Relaxed crystal structures

MoSi2N4 (P63/mmc), relaxed in r2SCAN+D4:
{"group": "P6_3/mmc", "cell": {"a": 2.89, "c": 19.681}, "sites": [["Mo", "2b", 0, 0, 0.25], ["N", "4f", "1/3", "2/3", 0.1869], ["Si", "4f", "1/3", "2/3", 0.0989], ["N", "4f", "2/3", "1/3", 0.0739]]}

Mo2N2ICl5 (P-1), relaxed in r2SCAN+D4:
{"group": "P-1", "cell": {"a": 7.709, "b": 8.379, "c": 9.234, "alpha": 99.1, "beta": 108.89, "gamma": 104.94}, "sites": [["Mo", "2i", 0.0195, 0.054, 0.2322], ["Mo", "2i", 0.1276, 0.34, 0.6289], ["N", "2i", 0.0618, 0.2041, 0.3931], ["N", "2i", 0.0568, 0.1656, 0.6889], ["Cl", "2i", 0.0759, 0.22, 0.0625], ["Cl", "2i", 0.1831, 0.6305, 0.4798], ["I", "2i", 0.2655, 0.5726, 0.9014], ["Cl", "2i", 0.3126, 0.0086, 0.2984], ["Cl", "2i", 0.3128, 0.0236, 0.8795], ["Cl", "2i", 0.4342, 0.3467, 0.6459]]}

MoNICl2 (P-1), relaxed in r2SCAN+D4:
{"group": "P-1", "cell": {"a": 8.016, "b": 8.36, "c": 9.223, "alpha": 98.72, "beta": 106.49, "gamma": 107.08}, "sites": [["Mo", "2i", 0.0121, 0.0529, 0.2285], ["Mo", "2i", 0.1262, 0.3413, 0.6227], ["N", "2i", 0.0564, 0.2047, 0.3894], ["N", "2i", 0.0586, 0.1663, 0.6887], ["Cl", "2i", 0.0678, 0.2215, 0.0557], ["Cl", "2i", 0.1716, 0.6317, 0.4648], ["I", "2i", 0.2624, 0.5815, 0.889], ["I", "2i", 0.3409, 0.0162, 0.2983], ["Cl", "2i", 0.3074, 0.0339, 0.8814], ["Cl", "2i", 0.4198, 0.3552, 0.6304]]}
